Relaxed structures from a DFT study of Ta (Im-3m); in shear on (001) along [100]

They can include metastable forms, forms that only their symmetry keeps from distorting, and reference structures, such as a clean host or a free molecule. Many lattices were held, and may come from another functional.

The crystal (Ta), relaxed in r2SCAN with its shear strain held at 1.4% and its other strains free:
{"group": "Fmmm", "cell": {"a": 3.303, "b": 4.638, "c": 4.704}, "sites": [["Ta", "4a", 0, 0, 0]]}

The crystal (Ta), relaxed in r2SCAN with its shear strain held at 3.5% and its other strains free:
{"group": "C2/m", "cell": {"a": 4.588, "b": 3.307, "c": 3.299, "beta": 133.94}, "sites": [["Ta", "2a", 0, 0, 0]]}

The crystal (Ta), relaxed in r2SCAN with its shear strain held at 7% and its other strains free:
{"group": "C2/m", "cell": {"a": 4.503, "b": 3.318, "c": 3.29, "beta": 132.79}, "sites": [["Ta", "2a", 0, 0, 0]]}

The crystal (Ta), relaxed in r2SCAN with its shear strain held at 10.5% and its other strains free:
{"group": "C2/m", "cell": {"a": 4.413, "b": 3.342, "c": 3.271, "beta": 131.51}, "sites": [["Ta", "2a", 0, 0, 0]]}

The crystal (Ta), relaxed in r2SCAN with its shear strain held at 14% and its other strains free:
{"group": "C2/m", "cell": {"a": 4.326, "b": 3.371, "c": 3.248, "beta": 130.08}, "sites": [["Ta", "2a", 0, 0, 0]]}

The crystal (Ta), relaxed in r2SCAN with its shear strain held at 17.5% and its other strains free:
{"group": "C2/m", "cell": {"a": 4.242, "b": 3.405, "c": 3.215, "beta": 128.43}, "sites": [["Ta", "2a", 0, 0, 0]]}

The crystal (Ta), relaxed in r2SCAN with its shear strain held at 21% and its other strains free:
{"group": "C2/m", "cell": {"a": 4.143, "b": 3.472, "c": 3.17, "beta": 126.71}, "sites": [["Ta", "2a", 0, 0, 0]]}

The crystal (Ta), relaxed in r2SCAN with its shear strain held at 22.32% and its other strains free:
{"group": "C2/m", "cell": {"a": 4.082, "b": 3.535, "c": 3.144, "beta": 126.14}, "sites": [["Ta", "2a", 0, 0, 0]]}

The crystal (Ta), relaxed in r2SCAN with its shear strain held at 21.88% and its other strains free:
{"group": "C2/m", "cell": {"a": 4.108, "b": 3.506, "c": 3.155, "beta": 126.3}, "sites": [["Ta", "2a", 0, 0, 0]]}

The crystal (Ta), relaxed in PBEsol with its shear strain held at 1.4% and its other strains free:
{"group": "Fmmm", "cell": {"a": 3.28, "b": 4.607, "c": 4.671}, "sites": [["Ta", "4a", 0, 0, 0]]}

The crystal (Ta), relaxed in PBEsol with its shear strain held at 3.5% and its other strains free:
{"group": "C2/m", "cell": {"a": 4.558, "b": 3.283, "c": 3.278, "beta": 133.95}, "sites": [["Ta", "2a", 0, 0, 0]]}

The crystal (Ta), relaxed in PBEsol with its shear strain held at 7% and its other strains free:
{"group": "C2/m", "cell": {"a": 4.474, "b": 3.294, "c": 3.269, "beta": 132.79}, "sites": [["Ta", "2a", 0, 0, 0]]}

The crystal (Ta), relaxed in PBEsol with its shear strain held at 10.5% and its other strains free:
{"group": "C2/m", "cell": {"a": 4.386, "b": 3.315, "c": 3.254, "beta": 131.55}, "sites": [["Ta", "2a", 0, 0, 0]]}

The crystal (Ta), relaxed in PBEsol with its shear strain held at 14% and its other strains free:
{"group": "C2/m", "cell": {"a": 4.305, "b": 3.336, "c": 3.233, "beta": 130.11}, "sites": [["Ta", "2a", 0, 0, 0]]}

The crystal (Ta), relaxed in PBEsol with its shear strain held at 17.5% and its other strains free:
{"group": "C2/m", "cell": {"a": 4.226, "b": 3.364, "c": 3.203, "beta": 128.47}, "sites": [["Ta", "2a", 0, 0, 0]]}

The crystal (Ta), relaxed in PBEsol with its shear strain held at 21% and its other strains free:
{"group": "C2/m", "cell": {"a": 4.143, "b": 3.411, "c": 3.164, "beta": 126.69}, "sites": [["Ta", "2a", 0, 0, 0]]}

The crystal (Ta), relaxed in PBEsol with its shear strain held at 22.75% and its other strains free:
{"group": "C2/m", "cell": {"a": 4.102, "b": 3.435, "c": 3.144, "beta": 125.77}, "sites": [["Ta", "2a", 0, 0, 0]]}

The crystal (Ta), relaxed in PBEsol with its shear strain held at 23.63% and its other strains free:
{"group": "C2/m", "cell": {"a": 4.067, "b": 3.47, "c": 3.126, "beta": 125.31}, "sites": [["Ta", "2a", 0, 0, 0]]}

The crystal (Ta), relaxed in RPBE with its shear strain held at 1.4% and its other strains free:
{"group": "Fmmm", "cell": {"a": 3.338, "b": 4.687, "c": 4.753}, "sites": [["Ta", "4a", 0, 0, 0]]}

The crystal (Ta), relaxed in RPBE with its shear strain held at 3.5% and its other strains free:
{"group": "C2/m", "cell": {"a": 4.637, "b": 3.34, "c": 3.334, "beta": 133.94}, "sites": [["Ta", "2a", 0, 0, 0]]}

The crystal (Ta), relaxed in RPBE with its shear strain held at 7% and its other strains free:
{"group": "C2/m", "cell": {"a": 4.552, "b": 3.351, "c": 3.324, "beta": 132.77}, "sites": [["Ta", "2a", 0, 0, 0]]}

The crystal (Ta), relaxed in RPBE with its shear strain held at 10.5% and its other strains free:
{"group": "C2/m", "cell": {"a": 4.463, "b": 3.374, "c": 3.306, "beta": 131.47}, "sites": [["Ta", "2a", 0, 0, 0]]}

The crystal (Ta), relaxed in RPBE with its shear strain held at 14% and its other strains free:
{"group": "C2/m", "cell": {"a": 4.376, "b": 3.403, "c": 3.28, "beta": 130.0}, "sites": [["Ta", "2a", 0, 0, 0]]}

The crystal (Ta), relaxed in RPBE with its shear strain held at 17.5% and its other strains free:
{"group": "C2/m", "cell": {"a": 4.293, "b": 3.438, "c": 3.245, "beta": 128.3}, "sites": [["Ta", "2a", 0, 0, 0]]}

The crystal (Ta), relaxed in RPBE with its shear strain held at 21% and its other strains free:
{"group": "C2/m", "cell": {"a": 4.197, "b": 3.502, "c": 3.199, "beta": 126.53}, "sites": [["Ta", "2a", 0, 0, 0]]}

The crystal (Ta), relaxed in RPBE with its shear strain held at 22.32% and its other strains free:
{"group": "C2/m", "cell": {"a": 4.141, "b": 3.559, "c": 3.173, "beta": 125.91}, "sites": [["Ta", "2a", 0, 0, 0]]}

The crystal (Ta), relaxed in RPBE with its shear strain held at 21.88% and its other strains free:
{"group": "C2/m", "cell": {"a": 4.166, "b": 3.531, "c": 3.185, "beta": 126.1}, "sites": [["Ta", "2a", 0, 0, 0]]}
